Relaxed surfaces of AgCuAl2S4 (I-42m)

Miller indices refer to the conventional cell with roughly a = 5.3 Å, c = 11.3 Å. A slab's termination, or an adsorbate's site, needn't be the most stable one. Unless it was free, the lattice is the bulk crystal's, which may come from another functional.

A (103) slab (8 Ag, 16 Al, 8 Cu and 32 S atoms), relaxed in r2SCAN with the first 22 atoms held:
64
Lattice="10.0853 0 0 2.7921 10.2391 0 0 0 26.6077" pbc="T T F"
S 2.362 3.575 11.254
S 3.758 8.694 11.254
Cu 4.501 4.273 11.778
Cu 5.897 9.392 11.778
S 5.989 2.586 12.302
S 7.385 7.705 12.302
Al 8.148 3.278 12.541
Al 9.544 8.398 12.541
S 9.465 1.45 12.884
S 10.861 6.57 12.884
Ag 1.709 2.284 13.304
Ag 3.105 7.404 13.304
S 3.293 0.384 13.724
S 4.689 5.503 13.724
Al 5.356 1.29 14.067
Al 6.752 6.409 14.067
S 8.26 4.717 14.306
S 9.656 9.836 14.306
Cu 9.002 0.295 14.83
Cu 10.398 5.415 14.83
S 1.801 3.728 15.354
S 3.197 8.847 15.354
S 4.581 7.989 7.613
S 2.973 3.201 7.657
S 6.664 2.66 7.81
S 8.218 7.812 7.855
Ag 3.322 9.961 7.864
Al 4.92 3.751 8.494
Al 6.455 8.844 8.543
S 11.605 6.421 9.137
Cu 8.305 3.041 9.171
Cu 9.962 7.969 9.183
S 10.082 1.534 9.272
Al 2.22 2.184 9.456
Al 3.609 7.154 9.525
S 3.642 0.398 9.899
Ag 6.041 1.461 9.94
S 5.128 5.489 9.935
Ag 7.494 6.591 9.925
S 8.842 4.5 10.743
S 10.222 9.59 10.71
Al 9.531 0.142 11.034
Al 10.978 5.294 10.985
Al 3.947 4.455 15.621
Al 5.359 9.534 15.574
S 5.397 2.696 15.857
S 6.759 7.781 15.904
S 9.148 1.63 16.723
Ag 7.637 3.787 16.683
S 10.493 6.79 16.661
Ag 9.004 8.921 16.672
Al 2.567 7.425 17.077
Al 1.187 2.477 17.156
S 2.776 0.789 17.331
Cu 5.059 1.188 17.429
Cu 6.221 6.224 17.436
S 4.003 5.74 17.465
Al 8.273 0.066 18.082
Al 9.727 5.212 18.098
S 7.661 5.203 18.745
S 6.245 0.028 18.818
Ag 4.238 9.707 18.754
S 1.032 3.744 18.947
S 12.253 8.621 19.003

A (102) slab (6 Ag, 12 Al, 6 Cu and 24 S atoms), relaxed in r2SCAN:
48
Lattice="5.3065 0 0 0 15.4239 0 0 0 24.3103" pbc="T T F"
S 0.859 5.855 6.793
S 1.327 13.349 7.037
S 1.49 2.247 7.36
S 1.38 9.693 7.472
Ag 0.379 0.04 7.753
Cu 0.343 7.72 7.84
Al 0.314 4.066 7.871
Al 0.385 11.641 7.944
Ag 2.343 5.937 8.799
S 3.8 11.694 9.144
Cu 2.304 13.588 9.075
Al 2.629 2.043 9.289
S 3.917 3.95 9.33
Al 2.686 9.696 9.305
S 3.811 0.113 9.402
S 4.016 7.877 9.382
S 1.177 2.129 11.065
Al 5.235 0.214 11.19
Cu 0.01 4.135 11.151
S 1.307 6.031 11.241
Al 0.013 7.9 11.247
S 1.41 9.706 11.209
Ag 5.279 11.765 11.181
S 1.366 13.865 11.186
S 4.019 0.143 13.124
Ag 2.626 2.243 13.129
S 4.063 4.302 13.101
Al 2.667 6.108 13.063
S 3.96 7.977 13.069
Al 2.582 13.794 13.12
Cu 2.664 9.873 13.159
S 3.83 11.878 13.245
S 1.363 6.131 14.928
S 1.158 13.895 14.908
Al 0.033 4.312 15.005
S 1.264 10.058 14.981
Al 5.282 11.964 15.021
Cu 4.957 0.419 15.235
S 1.147 2.314 15.166
Ag 4.996 8.071 15.511
Al 3.039 2.367 16.366
Al 2.968 9.941 16.439
Cu 2.996 6.287 16.47
Ag 3.033 13.968 16.557
S 4.034 4.314 16.838
S 4.144 11.76 16.951
S 3.981 0.658 17.274
S 3.512 8.153 17.517

A (103) slab (4 Ag, 8 Al, 4 Cu and 16 S atoms), relaxed in r2SCAN with the first 12 atoms held:
32
Lattice="5.3065 0 0 -2.6532 9.73 0 0 0 26.1875" pbc="T T F"
Al 2.653 9.169 11.015
S 1.236 1.339 11.254
Cu 0 3.218 11.778
S 1.236 5.098 12.302
Al 0 6.998 12.541
S 1.417 8.75 12.884
Ag 2.653 1.048 13.304
S 4.07 3.076 13.724
Al 2.653 4.828 14.067
S -1.417 6.728 14.306
Cu 2.653 8.607 14.83
S 1.236 0.757 15.354
S 1.736 2.308 7.59
Ag 0.121 0.623 7.828
S 1.055 5.833 7.757
Al 0.457 3.917 8.56
Cu 0.178 7.26 9.126
S 1.17 9.367 9.229
Al 2.709 1.621 9.548
S 4.006 3.483 9.893
Ag 2.231 5.465 9.999
S -1.358 7.334 10.688
Al -0.02 2.626 15.66
S 1.312 4.479 15.85
S 1.279 8.379 16.657
Ag -0.267 6.329 16.813
Al 2.675 0.527 17.175
S 3.984 2.364 17.447
Cu 2.957 4.384 17.399
Al 3.001 8.054 18.105
S 3.497 6.04 18.731
S 1.42 0.039 18.92

A (105) slab (5 Ag, 10 Al, 5 Cu and 20 S atoms), relaxed in r2SCAN with the first 17 atoms held:
40
Lattice="5.3065 0 0 -2.6532 14.3982 0 0 0 25.9341" pbc="T T F"
Al 2.653 13.041 10.809
S 1.236 8.79 11.204
Ag 2.653 4.62 11.325
S 1.236 0.449 11.445
Al 0 10.596 11.84
S 4.07 6.512 12.165
Cu 0 2.175 12.356
S 1.417 12.236 12.547
Al 2.653 8.152 12.872
S 1.236 3.901 13.267
Ag 0 14.129 13.387
S -1.417 9.958 13.508
Al 0 5.707 13.903
S 4.07 1.623 14.228
Cu 2.653 11.684 14.419
S 1.417 7.347 14.609
Al 2.653 3.262 14.934
Ag 0.175 0.505 8.014
S 1.844 2.144 8.068
S 1.234 13.57 9.083
S 1.303 5.511 9.181
Al 0.608 3.498 9.391
Al 2.781 1.006 9.827
Ag 2.786 9.814 9.793
S -1.031 11.586 10.03
S 4.116 2.758 10.518
Cu 0.37 6.745 10.678
S -1.375 13.403 15.295
S 4.015 4.965 15.6
Ag -0.252 8.962 15.798
Al 0.032 0.8 15.984
Cu 3.07 6.935 16.102
S 1.309 10.987 16.13
S 1.221 2.659 16.628
Al 0.059 12.716 17.004
Cu 2.697 1.389 17.438
Al 3.036 10.394 17.475
S 3.587 8.314 17.71
S 1.529 14.325 17.751
S -1.195 11.906 18.625

A (001) slab (6 Ag, 12 Al, 6 Cu and 24 S atoms), relaxed in r2SCAN with the first 20 atoms held:
48
Lattice="7.5045 0 0 0 7.5045 0 0 0 31.1882" pbc="T T F"
Cu 0 0 12.796
Ag 3.752 0 12.796
Ag 0 3.752 12.796
Cu 3.752 3.752 12.796
S 0 1.748 14.306
S 3.752 2.004 14.306
S 3.752 5.501 14.306
S 0 5.756 14.306
Al 1.876 1.876 15.594
Al 5.628 1.876 15.594
Al 1.876 5.628 15.594
Al 5.628 5.628 15.594
S 2.004 0 16.882
S 5.501 0 16.882
S 1.748 3.752 16.882
S 5.756 3.752 16.882
Ag 0 0 18.392
Cu 3.752 0 18.392
Cu 0 3.752 18.392
Ag 3.752 3.752 18.392
Ag 0 0 8.003
Cu 3.752 0 8.395
S 3.752 2.084 8.648
S 3.752 5.42 8.648
S 0 2.217 8.68
S 0 5.287 8.68
Al 1.868 1.925 9.98
Al 5.637 1.925 9.98
Al 1.868 5.579 9.98
Al 5.637 5.579 9.98
S 1.759 0 11.236
S 5.745 0 11.236
S 1.996 3.752 11.333
S 5.509 3.752 11.333
S 3.752 1.772 19.916
S 0 1.988 19.89
S 0 5.516 19.89
S 3.752 5.732 19.916
Al 1.854 1.716 21.197
Al 5.651 1.716 21.197
Al 1.854 5.788 21.197
Al 5.651 5.788 21.197
S 1.755 3.752 22.43
S 5.749 3.752 22.43
S 1.825 0 22.583
S 5.68 0 22.583
Cu 3.752 3.752 22.947
Ag 0 3.752 24.106
